Relaxed structures: Pm-3m Sr3SnO(110) on Fm-3m TiN(100)

3 cells of Sr3SnO(110) on 12 of TiN(100), with [1-11] along [011]; the film is strained by +1.0% and −4.8% in the plane and +1.1% along its normal. The learned potential PET-MAD placed the film on the substrate, for up to three pairs of terminations. DFT then relaxed up to 6 Å on each side of the interface, with the rest of the substrate held and the rest of the film rigid, and the same atoms of each slab alone.

The interface (72 N, 12 O, 12 Sn, 36 Sr and 72 Ti atoms), relaxed in r2SCAN+rVV10:
204
Lattice="8.9787 0 0 0 11.9716 0 0 0 40.32" pbc="T T F"
N 0.001 0 6.67
N 2.994 0 6.67
N 5.987 0 6.67
N 0.001 2.993 6.67
N 2.994 2.993 6.67
N 5.987 2.993 6.67
N 0.001 5.985 6.67
N 2.994 5.985 6.67
N 5.987 5.985 6.67
N 0.001 8.978 6.67
N 2.994 8.978 6.67
N 5.987 8.978 6.67
Ti 1.496 1.494 6.852
Ti 4.489 1.494 6.852
Ti 7.482 1.494 6.852
Ti 1.496 4.487 6.852
Ti 4.489 4.487 6.852
Ti 7.482 4.487 6.852
Ti 1.496 7.48 6.852
Ti 4.489 7.48 6.852
Ti 7.482 7.48 6.852
Ti 1.496 10.473 6.852
Ti 4.489 10.473 6.852
Ti 7.482 10.473 6.852
N 1.496 1.495 8.833
N 4.489 1.495 8.833
N 7.482 1.495 8.833
N 1.496 4.488 8.833
N 4.489 4.488 8.833
N 7.482 4.488 8.833
N 1.496 7.48 8.833
N 4.489 7.48 8.833
N 7.482 7.48 8.833
N 1.496 10.473 8.833
N 4.489 10.473 8.833
N 7.482 10.473 8.833
Ti 2.991 2.991 8.853
Ti 5.984 2.991 8.853
Ti 8.976 2.991 8.853
Ti 2.991 5.984 8.853
Ti 5.984 5.984 8.853
Ti 8.976 5.984 8.853
Ti 2.991 8.977 8.853
Ti 5.984 8.977 8.853
Ti 8.976 8.977 8.853
Ti 2.991 11.97 8.853
Ti 5.984 11.97 8.853
Ti 8.976 11.97 8.853
Ti 1.494 1.496 10.933
Ti 4.487 1.496 10.933
Ti 7.48 1.496 10.933
Ti 1.494 4.489 10.933
Ti 4.487 4.489 10.933
Ti 7.48 4.489 10.933
Ti 1.494 7.482 10.933
Ti 4.487 7.482 10.933
Ti 7.48 7.482 10.933
Ti 1.494 10.475 10.933
Ti 4.487 10.475 10.933
Ti 7.48 10.475 10.933
N -0.001 2.992 10.963
N 2.992 2.992 10.963
N 5.985 2.992 10.963
N -0.001 5.984 10.963
N 2.992 5.984 10.963
N 5.985 5.984 10.963
N -0.001 8.977 10.963
N 2.992 8.977 10.963
N 5.985 8.977 10.963
N -0.001 11.97 10.963
N 2.992 11.97 10.963
N 5.985 11.97 10.963
N 1.497 1.495 13.043
N 7.48 1.496 13.05
N 1.495 4.487 13.037
N 4.49 4.485 13.033
N 7.481 4.485 13.045
N 1.495 7.482 13.035
N 4.489 7.484 13.02
N 7.483 7.482 13.025
N 1.497 10.476 13.041
N 4.487 10.478 13.042
N 7.481 10.478 13.03
Ti 0 0 13.091
Ti 2.989 0.005 13.099
Ti 5.984 0.002 13.097
N 4.488 1.495 13.056
Ti 0.002 2.985 13.097
Ti 2.991 2.99 13.091
Ti 5.984 2.99 13.1
Ti 2.996 5.981 13.076
Ti 5.984 5.983 13.075
Ti 8.977 5.982 13.084
Ti 2.99 8.982 13.083
Ti 5.988 8.98 13.073
Ti 8.978 8.983 13.079
Ti 4.488 4.482 15.136
N 2.999 5.983 15.136
Ti 1.497 7.472 15.141
Ti 4.485 7.493 15.112
Ti 7.482 7.477 15.116
N 5.989 8.979 15.138
Ti 7.476 10.491 15.131
N 0.003 0 15.185
N 2.99 0.001 15.2
N 5.984 0.004 15.202
Ti 1.487 1.501 15.158
Ti 4.494 1.486 15.184
Ti 7.486 1.502 15.19
N 0.003 2.997 15.188
N 2.994 2.989 15.2
N 5.982 2.991 15.195
Ti 1.497 4.498 15.156
Ti 7.485 4.476 15.157
N 5.987 5.98 15.169
N 8.972 5.984 15.16
N 2.987 8.978 15.174
N 8.978 8.976 15.171
Ti 1.5 10.468 15.151
Ti 4.488 10.474 15.17
Ti 3.069 5.99 17.09
Ti 8.929 6.005 17.119
Ti 2.972 8.936 17.147
Ti 6.028 8.936 17.092
Ti 8.954 8.981 17.144
Ti 2.96 0.011 17.176
Ti 0.063 3.024 17.176
Ti 2.981 3.002 17.199
Ti 5.946 3.033 17.171
Ti 5.963 6.009 17.156
Ti 0.01 11.926 17.168
Ti 6.009 11.945 17.198
N 1.493 1.491 17.326
N 1.51 4.53 17.349
N 4.489 4.503 17.314
N 4.501 7.495 17.266
N 7.478 7.482 17.309
N 7.481 10.452 17.277
N 7.491 1.495 17.374
N 7.472 4.5 17.43
N 1.493 7.459 17.403
N 1.491 10.454 17.383
N 4.494 10.452 17.375
N 4.478 1.499 17.456
Sr 1.711 5.825 19.838
Sr 7.748 1.792 19.913
Sr 4.736 9.873 19.898
Sr 4.181 1.338 20.625
Sr 7.188 5.225 20.72
Sr 1.22 9.274 20.759
O 6.043 3.021 21.209
O 0.068 7.018 21.223
O 3.073 11.048 21.225
Sn 1.331 3.112 21.42
Sn 4.311 7.078 21.398
Sn 7.327 11.068 21.427
Sr 1.417 0.113 22.887
Sr 4.371 4.078 22.882
Sr 7.371 8.048 22.863
Sr 7.287 2.214 23.185
Sr 1.323 6.21 23.168
Sr 4.325 10.224 23.183
O 8.89 1.131 24.942
Sr 1.435 3.104 24.879
O 2.905 5.117 24.944
Sn 7.375 5.149 24.947
Sr 4.435 7.089 24.871
Sn 1.396 9.143 24.942
O 5.897 9.111 24.942
Sr 7.441 11.071 24.877
Sn 4.385 1.162 24.969
Sr 1.424 0.13 26.737
Sr 7.409 2.126 26.739
Sr 4.417 4.121 26.737
Sr 1.423 6.117 26.739
Sr 7.41 8.111 26.737
Sr 4.416 10.107 26.739
Sr 4.448 1.094 28.564
O 5.904 3.121 28.56
Sn 1.385 3.161 28.568
Sr 7.441 5.084 28.564
O 8.897 7.112 28.56
Sn 4.378 7.151 28.568
Sr 1.455 9.075 28.564
O 2.911 11.102 28.56
Sn 7.371 11.142 28.568
Sr 1.319 0.201 30.268
Sr 4.312 4.192 30.268
Sr 7.304 8.182 30.268
Sr 7.333 2.137 30.58
Sr 1.347 6.128 30.58
Sr 4.34 10.118 30.58
Sn 4.33 1.125 32.12
Sn 7.323 5.116 32.12
Sn 1.337 9.106 32.12
O 0.137 1 32.287
O 3.13 4.991 32.287
O 6.123 8.981 32.287
Sr 1.285 3.227 32.458
Sr 4.278 7.218 32.458
Sr 7.271 11.208 32.458
Sr 4.783 3.834 33.697
Sr 7.776 7.825 33.697
Sr 1.79 11.816 33.697

The strained slab of Pm-3m Sr3SnO(110) alone (12 O, 12 Sn and 36 Sr atoms), relaxed in r2SCAN+rVV10:
60
Lattice="8.9787 0 0 0 11.9716 0 0 0 28" pbc="T T F"
Sr 7.785 1.836 7.04
Sr 1.798 5.827 7.04
Sr 4.791 9.818 7.04
Sr 4.28 1.234 8.323
Sr 7.274 5.223 8.325
Sr 1.287 9.214 8.324
O 6.148 2.985 8.469
O 0.163 6.976 8.469
O 3.155 10.967 8.469
Sn 1.331 3.121 8.664
Sn 4.324 7.111 8.664
Sn 7.317 11.102 8.664
Sr 1.375 0.135 10.199
Sr 4.367 4.125 10.201
Sr 7.36 8.116 10.2
Sr 7.324 2.189 10.458
Sr 1.339 6.181 10.458
Sr 4.332 10.171 10.458
O 8.914 1.121 12.19
Sn 4.379 1.163 12.164
Sr 1.442 3.106 12.177
O 2.928 5.112 12.19
Sn 7.372 5.154 12.164
Sr 4.436 7.097 12.177
Sn 1.387 9.144 12.164
O 5.921 9.102 12.19
Sr 7.429 11.087 12.177
Sr 1.431 0.131 14.002
Sr 7.415 2.127 14.003
Sr 4.423 4.122 14.002
Sr 1.43 6.117 14.003
Sr 7.416 8.112 14.002
Sr 4.423 10.108 14.003
Sr 4.455 1.095 15.829
O 5.911 3.122 15.824
Sn 1.392 3.162 15.832
Sr 7.448 5.085 15.829
O 8.904 7.113 15.824
Sn 4.385 7.152 15.832
Sr 1.462 9.076 15.829
O 2.918 11.103 15.824
Sn 7.377 11.143 15.832
Sr 1.325 0.202 17.533
Sr 4.318 4.193 17.533
Sr 7.311 8.183 17.533
Sr 7.34 2.138 17.845
Sr 1.354 6.129 17.845
Sr 4.347 10.119 17.845
Sn 4.337 1.126 19.384
Sn 7.33 5.117 19.384
Sn 1.344 9.107 19.384
O 0.143 1.001 19.552
O 3.136 4.992 19.552
O 6.129 8.982 19.552
Sr 1.292 3.228 19.722
Sr 4.285 7.218 19.722
Sr 7.278 11.209 19.722
Sr 4.789 3.835 20.962
Sr 7.782 7.826 20.962
Sr 1.796 11.816 20.962
